Relaxed surfaces of RhPd3Bi8 (P2/m)

Miller indices refer to the conventional cell with roughly a = 5.7 Å, b = 4.0 Å, c = 13.7 Å, beta = 89.9°. A slab's termination, or an adsorbate's site, needn't be the most stable one. Unless it was free, the lattice is the bulk crystal's, which may come from another functional.

A (001) slab (8 Bi, 3 Pd and 1 Rh atoms), relaxed in r2SCAN+rVV10 with the first 6 atoms held:
12
Lattice="4.0065 0 0 0 5.6671 0 0 0 26.6217" pbc="T T F"
Bi 0 1.17 10.675
Pd 2.003 2.823 11.638
Bi 0 4.474 12.621
Bi 2.003 1.604 14.111
Rh 0 0 15.033
Bi 2.003 4.064 15.956
Bi 2.003 1.315 7.18
Pd 0 5.511 8.322
Bi 2.003 3.749 9.015
Bi 0 1.008 17.573
Pd 2.003 2.771 18.327
Bi 0 4.274 19.447

A (102) slab (48 Bi, 18 Pd and 6 Rh atoms), relaxed in r2SCAN+rVV10:
72
Lattice="8.013 0 0 4.0065 17.7472 0 0 0 28.1079" pbc="T T F"
Bi 4.428 16.398 7.296
Bi 7.571 16.392 7.302
Bi 4.016 13.365 7.853
Bi 7.998 13.361 7.853
Bi 6.012 10.503 8.923
Bi 10.015 10.484 8.89
Bi 1.993 1.587 9.076
Bi 6 1.708 9.054
Rh 8.105 17.661 9.648
Rh 11.907 17.66 9.645
Pd 10.012 13.184 9.738
Pd 1.996 4.217 9.815
Pd 6.004 4.283 9.832
Pd 4.001 8.838 9.832
Pd 8.019 8.837 9.836
Pd 6.006 13.153 9.782
Bi 2.002 6.956 10.049
Bi 6.007 6.988 10.116
Bi 5.999 15.917 10.186
Bi 10.007 15.852 10.301
Bi 3.998 4.07 11.559
Bi 8.009 4.067 11.56
Bi 3.982 12.962 11.612
Bi 8.028 12.962 11.612
Bi 4.008 1.07 12.079
Bi 7.993 1.068 12.077
Bi 3.991 9.992 12.226
Bi 8.02 9.993 12.229
Bi 1.998 7.03 13.132
Bi 6.004 7.032 13.203
Bi 6.004 15.88 13.386
Bi 10.011 15.874 13.379
Pd 1.992 0.844 13.972
Pd 6.001 0.83 13.983
Pd 3.981 5.267 14.03
Pd 8.025 5.268 14.03
Rh 3.999 14.141 14.032
Rh 8.007 14.141 14.032
Pd 6.005 9.705 14.078
Pd 10.014 9.689 14.088
Bi 6.001 12.407 14.685
Bi 10.008 12.401 14.677
Bi 1.995 3.505 14.927
Bi 6.002 3.504 14.857
Bi 3.985 0.544 15.832
Bi 8.016 0.545 15.834
Bi 4.013 9.467 15.984
Bi 7.999 9.465 15.982
Bi 4.017 15.322 16.45
Bi 3.997 6.468 16.5
Bi 8.007 6.466 16.501
Bi 7.985 15.322 16.45
Bi 6.005 12.431 17.763
Bi 5.999 3.548 17.944
Bi 10.014 12.366 17.876
Bi 1.991 3.58 18.01
Pd 3.987 1.699 18.225
Pd 8.006 1.698 18.229
Pd 1.997 6.32 18.245
Pd 6.002 6.254 18.229
Pd 6 15.1 18.323
Pd 10.007 15.129 18.281
Rh 4.105 10.623 18.416
Rh 7.908 10.622 18.413
Bi 6.006 8.828 19.007
Bi 10.013 8.949 18.986
Bi 5.994 0.033 19.136
Bi 1.991 0.052 19.171
Bi 3.984 14.914 20.209
Bi 8.014 14.917 20.209
Bi 3.573 11.88 20.767
Bi 8.441 11.886 20.762
